Relaxed structures from a DFT study of the reaction SiH2Cl2(g) → SiHCl2* + H* (dissociative adsorption) at the two atoms of one dimer (bare Ge and bare Ge) on otherwise H-covered Si(001)-2×1

They can include metastable forms and reference structures, such as a clean host or a free molecule. Learned potentials proposed many of the starting structures, and made any amorphous part.

A slab (Cl2Ge2H48Si111), relaxed in r2SCAN+rVV10 with the first 64 atoms held:
163
Lattice="15.3748 0 0 0 15.3748 0 0 0 27.5" pbc="T T F"
H 1.922 0.789 6
H 5.766 0.789 6
H 9.609 0.789 6
H 13.453 0.789 6
H 1.922 3.055 6
H 5.766 3.055 6
H 9.609 3.055 6
H 13.453 3.055 6
H 1.922 4.633 6
H 5.766 4.633 6
H 9.609 4.633 6
H 13.453 4.633 6
H 1.922 6.899 6
H 5.766 6.899 6
H 9.609 6.899 6
H 13.453 6.899 6
H 1.922 8.476 6
H 5.766 8.476 6
H 9.609 8.476 6
H 13.453 8.476 6
H 1.922 10.742 6
H 5.766 10.742 6
H 9.609 10.742 6
H 13.453 10.742 6
H 1.922 12.32 6
H 5.766 12.32 6
H 9.609 12.32 6
H 13.453 12.32 6
H 1.922 14.586 6
H 5.766 14.586 6
H 9.609 14.586 6
H 13.453 14.586 6
Si 1.922 1.922 6.968
Si 5.766 1.922 6.968
Si 9.609 1.922 6.968
Si 13.453 1.922 6.968
Si 1.922 5.766 6.968
Si 5.766 5.766 6.968
Si 9.609 5.766 6.968
Si 13.453 5.766 6.968
Si 1.922 9.609 6.968
Si 5.766 9.609 6.968
Si 9.609 9.609 6.968
Si 13.453 9.609 6.968
Si 1.922 13.453 6.968
Si 5.766 13.453 6.968
Si 9.609 13.453 6.968
Si 13.453 13.453 6.968
Si 0 1.922 8.327
Si 3.844 1.922 8.327
Si 7.687 1.922 8.327
Si 11.531 1.922 8.327
Si 0 5.766 8.327
Si 3.844 5.766 8.327
Si 7.687 5.766 8.327
Si 11.531 5.766 8.327
Si 0 9.609 8.327
Si 3.844 9.609 8.327
Si 7.687 9.609 8.327
Si 11.531 9.609 8.327
Si 0 13.453 8.327
Si 3.844 13.453 8.327
Si 7.687 13.453 8.327
Si 11.531 13.453 8.327
Si 3.879 0 9.685
Si 7.655 0 9.684
Si 11.567 0 9.681
Si 15.345 0 9.681
Si 3.874 3.843 9.683
Si 7.652 3.844 9.685
Si 11.562 3.844 9.684
Si 15.34 3.844 9.683
Si 3.876 7.687 9.686
Si 7.659 7.687 9.687
Si 11.566 7.687 9.686
Si 15.341 7.687 9.684
Si 3.874 11.532 9.683
Si 7.652 11.53 9.685
Si 11.562 11.531 9.684
Si 15.34 11.531 9.683
Si 1.924 0 10.958
Si 9.612 0 10.953
Si 1.92 3.843 10.957
Si 9.605 3.843 10.96
Si 1.922 7.687 10.96
Si 9.611 7.687 10.965
Si 1.92 11.531 10.957
Si 9.605 11.532 10.96
Si 5.768 0 11.129
Si 13.458 0 11.119
Si 5.762 3.841 11.126
Si 13.451 3.845 11.123
Si 5.769 7.687 11.127
Si 13.456 7.687 11.128
Si 5.762 11.533 11.126
Si 13.452 11.53 11.123
Si 1.923 1.922 12.273
Si 9.616 1.919 12.27
Si 1.919 5.763 12.274
Si 9.646 5.766 12.287
Si 1.92 9.611 12.274
Si 9.646 9.608 12.287
Si 1.923 13.453 12.273
Si 9.616 13.456 12.27
Si 5.768 1.922 12.533
Si 13.457 1.92 12.518
Si 5.752 5.766 12.529
Si 13.438 5.762 12.525
Si 5.752 9.609 12.529
Si 13.438 9.613 12.525
Si 5.768 13.452 12.533
Si 13.457 13.455 12.518
Si 0.109 1.921 13.764
Si 3.734 1.922 13.769
Si 7.806 1.916 13.766
Si 11.432 1.921 13.759
Si 7.785 5.706 13.762
Si 0.096 5.761 13.754
Si 3.725 5.766 13.78
Si 11.436 5.825 13.804
Si 11.436 9.55 13.804
Si 0.096 9.614 13.754
Si 3.725 9.609 13.78
Si 7.785 9.669 13.762
Si 0.109 13.454 13.764
Si 3.734 13.453 13.769
Si 7.806 13.459 13.766
Si 11.432 13.454 13.759
Ge 8.745 7.687 14.689
Si 0.716 0 14.984
Si 3.124 0 14.987
Si 8.419 0 14.988
Si 10.827 0 14.981
Si 0.708 3.845 14.982
Si 3.116 3.84 14.99
Si 8.455 3.818 14.991
Si 10.861 3.857 14.967
Si 0.685 7.687 14.967
Si 3.085 7.687 14.984
Si 0.708 11.529 14.982
Si 3.116 11.535 14.99
Si 10.861 11.518 14.967
Si 8.455 11.556 14.991
Ge 11.142 7.688 15.39
H 0.18 0 16.378
H 3.659 0 16.382
H 7.882 0 16.381
H 11.363 0 16.375
H 0.172 3.844 16.376
H 3.645 3.833 16.387
H 7.917 3.826 16.383
H 11.373 3.83 16.371
H 0.155 7.687 16.363
H 3.56 7.687 16.393
H 0.172 11.53 16.376
H 3.645 11.543 16.387
H 7.917 11.547 16.383
H 11.373 11.545 16.371
H 8.009 7.688 16.702
Cl 5.814 6.004 17.408
Cl 5.813 9.372 17.407
Si 6.906 7.688 17.716
H 7.453 7.688 19.083

A slab (Cl2Ge2H48Si111), relaxed in r2SCAN+rVV10 with the first 64 atoms held:
163
Lattice="15.3748 0 0 0 15.3748 0 0 0 27.5" pbc="T T F"
H 1.922 0.789 6
H 5.766 0.789 6
H 9.609 0.789 6
H 13.453 0.789 6
H 1.922 3.055 6
H 5.766 3.055 6
H 9.609 3.055 6
H 13.453 3.055 6
H 1.922 4.633 6
H 5.766 4.633 6
H 9.609 4.633 6
H 13.453 4.633 6
H 1.922 6.899 6
H 5.766 6.899 6
H 9.609 6.899 6
H 13.453 6.899 6
H 1.922 8.476 6
H 5.766 8.476 6
H 9.609 8.476 6
H 13.453 8.476 6
H 1.922 10.742 6
H 5.766 10.742 6
H 9.609 10.742 6
H 13.453 10.742 6
H 1.922 12.32 6
H 5.766 12.32 6
H 9.609 12.32 6
H 13.453 12.32 6
H 1.922 14.586 6
H 5.766 14.586 6
H 9.609 14.586 6
H 13.453 14.586 6
Si 1.922 1.922 6.968
Si 5.766 1.922 6.968
Si 9.609 1.922 6.968
Si 13.453 1.922 6.968
Si 1.922 5.766 6.968
Si 5.766 5.766 6.968
Si 9.609 5.766 6.968
Si 13.453 5.766 6.968
Si 1.922 9.609 6.968
Si 5.766 9.609 6.968
Si 9.609 9.609 6.968
Si 13.453 9.609 6.968
Si 1.922 13.453 6.968
Si 5.766 13.453 6.968
Si 9.609 13.453 6.968
Si 13.453 13.453 6.968
Si 0 1.922 8.327
Si 3.844 1.922 8.327
Si 7.687 1.922 8.327
Si 11.531 1.922 8.327
Si 0 5.766 8.327
Si 3.844 5.766 8.327
Si 7.687 5.766 8.327
Si 11.531 5.766 8.327
Si 0 9.609 8.327
Si 3.844 9.609 8.327
Si 7.687 9.609 8.327
Si 11.531 9.609 8.327
Si 0 13.453 8.327
Si 3.844 13.453 8.327
Si 7.687 13.453 8.327
Si 11.531 13.453 8.327
Si 3.874 0 9.682
Si 7.652 -0.001 9.683
Si 11.563 0 9.685
Si 15.34 0 9.686
Si 3.878 3.844 9.684
Si 7.658 3.844 9.685
Si 11.567 3.845 9.686
Si 15.344 3.844 9.684
Si 3.878 7.687 9.684
Si 7.651 7.686 9.685
Si 11.56 7.687 9.686
Si 15.343 7.687 9.685
Si 3.879 11.532 9.682
Si 7.654 11.532 9.681
Si 11.565 11.531 9.684
Si 15.344 11.532 9.683
Si 1.92 0 10.959
Si 9.607 -0.001 10.956
Si 1.923 3.844 10.959
Si 9.615 3.844 10.962
Si 1.923 7.686 10.959
Si 9.606 7.686 10.962
Si 1.923 11.533 10.956
Si 9.609 11.537 10.954
Si 5.762 -0.001 11.121
Si 13.451 0 11.129
Si 5.768 3.844 11.123
Si 13.456 3.841 11.129
Si 5.763 7.687 11.128
Si 13.45 7.684 11.124
Si 5.767 11.531 11.123
Si 13.456 11.534 11.125
Si 1.921 1.922 12.274
Si 9.603 1.919 12.272
Si 1.924 5.765 12.278
Si 9.575 5.768 12.29
Si 1.927 9.611 12.27
Si 9.562 9.612 12.272
Si 1.921 13.453 12.274
Si 9.605 13.454 12.275
Si 5.763 1.919 12.52
Si 13.451 1.922 12.534
Si 5.783 5.761 12.525
Si 13.467 5.767 12.533
Si 5.782 9.615 12.524
Si 13.466 9.606 12.521
Si 5.764 13.453 12.522
Si 13.451 13.452 12.534
Si 11.421 9.664 13.733
Si 0.11 1.922 13.77
Si 3.736 1.921 13.765
Si 7.788 1.921 13.762
Si 11.413 1.914 13.767
Si 11.434 5.706 13.769
Si 0.119 5.766 13.787
Si 3.75 5.759 13.754
Si 7.784 5.824 13.806
Si 7.783 9.549 13.802
Si 0.12 9.609 13.771
Si 3.749 9.616 13.752
Si 0.11 13.453 13.77
Si 3.735 13.453 13.766
Si 7.79 13.451 13.765
Si 11.416 13.454 13.772
Ge 10.466 7.69 14.693
Si 0.72 0 14.989
Si 3.128 0 14.986
Si 8.393 -0.001 14.983
Si 0.729 3.839 14.995
Si 3.137 3.845 14.984
Si 10.767 3.816 14.997
Si 8.36 3.857 14.97
Si 0.769 7.692 14.981
Si 3.168 7.688 14.966
Si 0.724 11.532 14.99
Si 3.133 11.528 14.984
Si 8.365 11.512 14.971
Si 10.773 11.541 14.987
Si 10.801 15.373 14.991
Ge 8.069 7.688 15.394
H 13.444 8.773 16.241
H 0.185 0 16.383
H 3.664 0 16.379
H 7.858 0 16.377
H 11.338 0.001 16.384
H 0.2 3.831 16.391
H 3.674 3.845 16.377
H 7.846 3.83 16.373
H 11.307 3.823 16.387
H 0.301 7.711 16.397
H 3.693 7.691 16.363
H 0.185 11.524 16.383
H 3.668 11.527 16.378
H 7.854 11.536 16.375
H 11.331 11.497 16.374
H 11.216 7.84 16.651
Si 12.621 7.986 17.173
Cl 13.351 6.101 17.374
Cl 12.491 8.933 18.961

A slab (Cl2Ge2H48Si111), relaxed in r2SCAN+rVV10 with the first 64 atoms held:
163
Lattice="15.3748 0 0 0 15.3748 0 0 0 27.5" pbc="T T F"
H 1.922 0.789 6
H 5.766 0.789 6
H 9.609 0.789 6
H 13.453 0.789 6
H 1.922 3.055 6
H 5.766 3.055 6
H 9.609 3.055 6
H 13.453 3.055 6
H 1.922 4.633 6
H 5.766 4.633 6
H 9.609 4.633 6
H 13.453 4.633 6
H 1.922 6.899 6
H 5.766 6.899 6
H 9.609 6.899 6
H 13.453 6.899 6
H 1.922 8.476 6
H 5.766 8.476 6
H 9.609 8.476 6
H 13.453 8.476 6
H 1.922 10.742 6
H 5.766 10.742 6
H 9.609 10.742 6
H 13.453 10.742 6
H 1.922 12.32 6
H 5.766 12.32 6
H 9.609 12.32 6
H 13.453 12.32 6
H 1.922 14.586 6
H 5.766 14.586 6
H 9.609 14.586 6
H 13.453 14.586 6
Si 1.922 1.922 6.968
Si 5.766 1.922 6.968
Si 9.609 1.922 6.968
Si 13.453 1.922 6.968
Si 1.922 5.766 6.968
Si 5.766 5.766 6.968
Si 9.609 5.766 6.968
Si 13.453 5.766 6.968
Si 1.922 9.609 6.968
Si 5.766 9.609 6.968
Si 9.609 9.609 6.968
Si 13.453 9.609 6.968
Si 1.922 13.453 6.968
Si 5.766 13.453 6.968
Si 9.609 13.453 6.968
Si 13.453 13.453 6.968
Si 0 1.922 8.327
Si 3.844 1.922 8.327
Si 7.687 1.922 8.327
Si 11.531 1.922 8.327
Si 0 5.766 8.327
Si 3.844 5.766 8.327
Si 7.687 5.766 8.327
Si 11.531 5.766 8.327
Si 0 9.609 8.327
Si 3.844 9.609 8.327
Si 7.687 9.609 8.327
Si 11.531 9.609 8.327
Si 0 13.453 8.327
Si 3.844 13.453 8.327
Si 7.687 13.453 8.327
Si 11.531 13.453 8.327
Si 3.877 0 9.685
Si 7.655 0 9.684
Si 11.567 0 9.683
Si 15.343 0 9.682
Si 3.872 3.843 9.682
Si 7.655 3.844 9.684
Si 11.566 3.844 9.684
Si 15.339 3.844 9.685
Si 3.874 7.687 9.684
Si 7.66 7.687 9.685
Si 11.568 7.687 9.686
Si 15.339 7.687 9.685
Si 3.872 11.532 9.682
Si 7.654 11.531 9.684
Si 11.564 11.531 9.685
Si 15.339 11.531 9.684
Si 1.922 0 10.958
Si 1.92 3.844 10.958
Si 9.61 3.842 10.958
Si 1.92 7.687 10.959
Si 9.613 7.686 10.962
Si 1.919 11.531 10.958
Si 9.608 11.532 10.959
Si 9.611 15.373 10.955
Si 5.767 -0.001 11.127
Si 13.456 0 11.123
Si 5.762 3.838 11.12
Si 13.452 3.849 11.13
Si 5.768 7.687 11.12
Si 13.455 7.687 11.133
Si 5.762 11.537 11.121
Si 13.452 11.527 11.129
Si 1.922 1.922 12.274
Si 9.615 1.919 12.271
Si 1.919 5.766 12.275
Si 9.651 5.765 12.281
Si 1.918 9.609 12.275
Si 9.647 9.607 12.283
Si 1.922 13.453 12.274
Si 9.614 13.454 12.274
Si 5.766 1.921 12.529
Si 13.455 1.922 12.523
Si 5.751 5.763 12.515
Si 13.438 5.766 12.539
Si 5.751 9.611 12.516
Si 13.44 9.609 12.535
Si 5.767 13.453 12.531
Si 13.455 13.454 12.523
Si 7.786 5.705 13.737
Si 7.783 9.672 13.743
Si 0.109 1.922 13.767
Si 3.734 1.922 13.768
Si 7.801 1.914 13.762
Si 11.427 1.922 13.764
Si 0.104 5.766 13.765
Si 3.73 5.765 13.771
Si 11.429 5.829 13.814
Si 0.103 9.609 13.765
Si 3.729 9.611 13.771
Si 11.43 9.552 13.809
Si 0.109 13.453 13.766
Si 3.734 13.454 13.768
Si 7.802 13.457 13.769
Si 11.428 13.453 13.765
Ge 8.696 7.689 14.703
Si 0.717 0 14.986
Si 3.125 0 14.988
Si 8.414 0 14.989
Si 10.822 0.001 14.984
Si 0.716 3.846 14.986
Si 3.124 3.842 14.99
Si 8.436 3.823 14.984
Si 10.846 3.857 14.972
Si 0.712 7.688 14.987
Si 3.123 7.688 14.99
Si 0.714 11.53 14.985
Si 3.122 11.534 14.988
Si 8.441 11.549 14.992
Si 10.849 11.518 14.973
Ge 11.114 7.696 15.394
H 0.183 0 16.38
H 3.661 0 16.381
H 7.876 0.003 16.382
H 11.356 0.002 16.378
H 0.182 3.843 16.38
H 3.662 3.845 16.383
H 7.874 3.841 16.369
H 11.353 3.828 16.378
H 0.182 7.687 16.382
H 3.662 7.688 16.383
H 0.181 11.532 16.38
H 3.658 11.534 16.382
H 7.887 11.52 16.379
H 11.361 11.542 16.377
Cl 7.348 7.626 17.175
H 9.509 5.718 17.378
Si 8.87 6.702 18.262
H 9.754 7.76 18.766
Cl 7.984 5.74 19.822
